Relaxed crystal structures

BaIrF6 (R-3), relaxed in r2SCAN:
{"group": "R-3", "cell": {"a": 7.387, "c": 7.267}, "sites": [["Ba", "3b", 0, 0, 0.5], ["Ir", "3a", 0, 0, 0], ["F", "18f", 0.068, 0.2318, 0.1664]]}

LiBaIrF6 (F-43m), relaxed in r2SCAN:
{"group": "F-43m", "cell": {"a": 8.019}, "sites": [["Ir", "4a", 0, 0, 0], ["Li", "4b", 0.5, 0.5, 0.5], ["Ba", "4c", 0.25, 0.25, 0.25], ["F", "24f", 0.2505, 0, 0]]}

LiBaIrF6 (P-31c), relaxed in r2SCAN:
{"group": "P-31c", "cell": {"a": 5.337, "c": 11.29}, "sites": [["Ba", "2b", 0, 0, 0], ["Li", "2c", "1/3", "2/3", 0.25], ["Ir", "2d", "2/3", "1/3", 0.25], ["F", "12i", 0.3666, 0.0055, 0.1514]]}

Ba2BiIrO6 (C2/m), relaxed in r2SCAN:
{"group": "C2/m", "cell": {"a": 10.315, "b": 5.998, "c": 6.049, "beta": 125.16}, "sites": [["Ba", "4i", 0.2475, 0, 0.7438], ["Bi", "2a", 0, 0, 0], ["Ir", "2d", 0, 0.5, 0.5], ["O", "4i", 0.2712, 0, 0.2202], ["O", "8j", 0.0251, 0.2646, 0.2959]]}

BaIr2O6 (P-31m), relaxed in r2SCAN:
{"group": "P-31m", "cell": {"a": 5.315, "c": 5.555}, "sites": [["Ba", "1a", 0, 0, 0], ["Ir", "2d", "1/3", "2/3", 0.5], ["O", "6k", 0.3949, 0, 0.3065]]}

LiBaIrF6 (P21/c), relaxed in r2SCAN:
{"group": "P2_1/c", "cell": {"a": 5.353, "b": 10.658, "c": 8.8, "beta": 92.03}, "sites": [["Ba", "4e", 0.1959, 0.8165, 0.4992], ["Li", "4e", 0.7351, 0.9095, 0.1775], ["Ir", "4e", 0.2529, 0.089, 0.2339], ["F", "4e", 0.0965, 0.2595, 0.2562], ["F", "4e", 0.3953, 0.9144, 0.2118], ["F", "4e", 0.9399, 0.0044, 0.3039], ["F", "4e", 0.579, 0.1671, 0.1836], ["F", "4e", 0.1533, 0.1075, 1.0136], ["F", "4e", 0.3315, 0.0891, 0.4595]]}

BaSnIr2O6 (C2/m), relaxed in r2SCAN:
{"group": "C2/m", "cell": {"a": 5.569, "b": 9.381, "c": 6.221, "beta": 103.68}, "sites": [["Ba", "2c", 0, 0, 0.5], ["Sn", "2b", 0, 0.5, 0], ["Ir", "4g", 0, 0.1671, 0], ["O", "4i", 0.2095, 0, 0.163], ["O", "8j", 0.2168, 0.3314, 0.1662]]}

Ba2PtIrO6 (P-3m1), relaxed in PBEsol:
{"group": "P-3m1", "cell": {"a": 5.582, "c": 5.533}, "sites": [["Ir", "1a", 0, 0, 0], ["Pt", "1b", 0, 0, 0.5], ["Ba", "2d", "1/3", "2/3", 0.7446], ["O", "6i", 0.1523, 0.8477, 0.2511]]}

Ba2PtIrO6 (C2/m), relaxed in r2SCAN:
{"group": "C2/m", "cell": {"a": 10.133, "b": 5.618, "c": 5.568, "beta": 103.4}, "sites": [["Ir", "2a", 0, 0, 0], ["Pt", "2c", 0, 0, 0.5], ["Ba", "4i", 0.3292, 0, 0.7675], ["O", "4i", 0.1525, 0, 0.3196], ["O", "8j", 0.9235, 0.2238, 0.2126]]}
